Relaxed surfaces of Ga2SnO4 (Ama2)

Miller indices refer to the conventional cell with roughly a = 8.6 Å, b = 9.6 Å, c = 5.3 Å. A slab's termination, or an adsorbate's site, needn't be the most stable one. Unless it was free, the lattice is the bulk crystal's, which may come from another functional.

A (100) slab (8 Ga, 16 O and 4 Sn atoms), relaxed in r2SCAN with the first 14 atoms held:
28
Lattice="5.1618 0 0 2.5809 4.7838 0 0 0 29.6694" pbc="T T F"
O 1.766 3.009 11.368
Sn 5.291 4.335 11.368
O 4.404 2.971 12.89
Ga 2.582 3.153 13.048
O 4.479 0 13.482
Ga 5.163 1.63 13.916
O 1.823 1.813 14.073
Sn 2.71 0.448 15.596
O 4.347 1.775 15.596
O 1.823 1.813 17.118
Ga 5.163 1.63 17.275
O 4.479 0 17.71
Ga 2.582 3.153 18.144
O 4.404 2.971 18.301
O 4.265 1.807 7.181
Sn 2.915 0.35 7.354
Ga 5.141 1.628 8.746
O 1.816 1.666 8.765
O 6.991 4.686 9.098
Ga 2.575 3.089 9.674
O 4.399 2.937 9.881
O 1.733 2.975 19.806
Sn 5.343 4.414 19.796
O 4.434 3.073 21.341
Ga 2.61 3.184 21.483
O 4.544 0.102 21.66
Ga 5.386 1.621 21.896
O 1.835 1.931 22.521

A (100) slab (16 Ga, 32 O and 8 Sn atoms), relaxed in r2SCAN:
56
Lattice="5.1618 0 0 0 9.5676 0 0 0 31.1917" pbc="T T F"
O 4.321 1.84 7.093
Sn 2.987 0.384 7.348
Ga 0.05 1.718 8.648
O 1.88 1.713 8.733
O 4.294 6.613 8.666
O 4.438 0.016 9.052
Ga 2.662 6.282 9.226
O 1.893 4.708 9.385
Ga 5.076 7.947 9.6
Ga 2.639 3.062 9.732
O 1.742 7.758 9.804
O 4.459 2.912 9.882
Sn 0.16 4.313 11.289
O 4.307 7.863 11.327
O 1.786 2.972 11.404
Sn 2.654 9.157 11.412
O 4.403 3.001 12.903
O 1.797 7.765 12.874
Ga 5.131 7.963 13.01
Ga 2.584 3.172 13.078
O 4.453 0.031 13.439
O 1.897 4.801 13.511
Ga 5.15 1.653 13.91
Ga 2.566 6.436 13.924
O 1.811 1.824 14.097
O 4.388 6.631 14.051
Sn 2.694 0.472 15.63
O 4.333 1.795 15.593
Sn 0.113 5.255 15.562
O 1.752 6.579 15.599
O 1.808 1.848 17.141
O 4.392 6.608 17.095
Ga 5.147 1.652 17.268
Ga 2.569 6.436 17.282
O 4.478 0.017 17.681
O 1.872 4.814 17.753
Ga 0.003 7.956 18.113
Ga 2.55 3.179 18.182
O 4.378 2.981 18.317
O 1.822 7.785 18.289
Sn 0.073 4.373 19.78
O 4.367 7.756 19.787
O 1.726 3.079 19.865
Sn 2.741 9.097 19.902
O 1.878 7.696 21.31
O 4.323 2.974 21.388
Ga 0.058 7.845 21.46
Ga 2.496 3.163 21.592
O 4.474 9.491 21.807
Ga 0.081 1.499 21.965
O 1.857 4.8 22.139
O 1.713 1.829 22.526
Ga 2.631 6.501 22.544
O 4.461 6.497 22.458
Sn 0.406 5.168 23.843
O 1.74 6.623 24.099

A (011) slab (12 Ga, 24 O and 6 Sn atoms), relaxed in r2SCAN with the first 14 atoms held:
42
Lattice="5.4356 0 0 0 8.4559 0 0 0 26.5116" pbc="T T F"
Sn 3.754 6.342 11.683
O 0.73 0.592 11.977
O 0.73 3.636 11.977
Sn 4.544 2.114 12.109
O 1.809 6.342 12.494
Ga 1.549 4.662 13.281
Ga 1.549 8.021 13.281
O 3.309 0 13.453
O 3.309 4.228 13.453
O 4.934 2.114 14.18
Ga 4.419 0.434 14.829
Ga 4.419 3.794 14.829
O 0.523 4.82 14.798
O 0.523 7.864 14.798
Sn 2.033 2.041 7.395
O 2.673 3.934 7.644
Sn 0.825 6.262 7.701
O 4.094 6.481 7.888
O 3.762 1.178 7.962
Ga 3.809 4.802 8.688
Ga 4.121 8.121 8.786
O 0.194 4.722 9.089
O 0.499 7.829 9.181
O 1.497 2.108 9.569
Ga 1.359 3.829 10.208
Ga 1.51 0.422 10.291
O 2.902 4.864 10.328
O 3.119 7.967 10.378
Sn 1.276 6.36 16.142
Sn 2.212 2.086 16.459
O 3.741 3.586 16.534
O 3.726 0.559 16.564
O 4.826 6.251 17.196
Ga 4.568 7.963 17.899
O 0.906 8.389 17.897
Ga 4.022 4.757 17.979
O 2.172 2.283 18.677
O 2.401 5.206 18.676
Ga 2.114 0.479 19.07
Ga 1.327 3.874 19.05
O 5.04 3.929 19.24
O 3.652 8.18 19.444

A (001) slab (16 Ga, 32 O and 8 Sn atoms), relaxed in r2SCAN with the first 22 atoms held:
56
Lattice="8.4559 0 0 0 9.5676 0 0 0 24.4757" pbc="T T F"
O 4.82 1.813 11.415
O 7.864 1.813 11.415
O 2.114 3.009 11.358
O 6.342 6.559 11.358
O 0.592 7.754 11.415
O 3.636 7.754 11.415
O 0 4.784 11.491
O 4.228 4.784 11.491
Ga 0.434 3.153 12.174
Ga 3.794 3.153 12.174
Ga 4.662 6.414 12.174
Ga 8.021 6.414 12.174
Sn 6.342 0.448 12.302
Sn 2.114 9.119 12.302
O 6.342 1.775 13.939
O 2.114 7.793 13.939
O 0.592 2.971 13.996
O 3.636 2.971 13.996
O 4.82 6.597 13.996
O 7.864 6.597 13.996
O 0 0 14.072
O 4.228 0 14.072
Sn 2.114 1.022 7.785
Sn 6.342 8.474 7.804
O 4.954 6.956 8.741
O 7.73 6.956 8.741
O 0.863 2.403 8.779
O 3.365 2.403 8.779
O 6.342 2.528 8.866
O 2.114 8.735 9.143
O 4.878 9.531 9.1
O 7.806 9.531 9.1
Sn 2.114 3.987 9.432
Sn 6.342 5.499 9.434
Ga 4.883 1.759 9.528
Ga 7.801 1.759 9.528
Ga 0.413 8.102 9.597
Ga 3.815 8.102 9.597
Sn 2.114 4.291 14.564
Sn 6.342 5.274 14.559
Ga 4.693 1.596 14.782
Ga 7.991 1.596 14.782
Ga 0.464 7.973 14.784
Ga 3.764 7.973 14.784
O 2.114 3.359 16.548
O 6.342 6.204 16.544
O 4.742 1.952 16.57
O 7.942 1.952 16.57
O 0.514 7.614 16.57
O 3.714 7.614 16.57
Ga 0.388 3.299 17.178
Ga 3.84 3.299 17.178
Ga 4.616 6.266 17.176
Ga 8.068 6.266 17.176
O 0 4.783 18.061
O 4.228 4.783 18.061
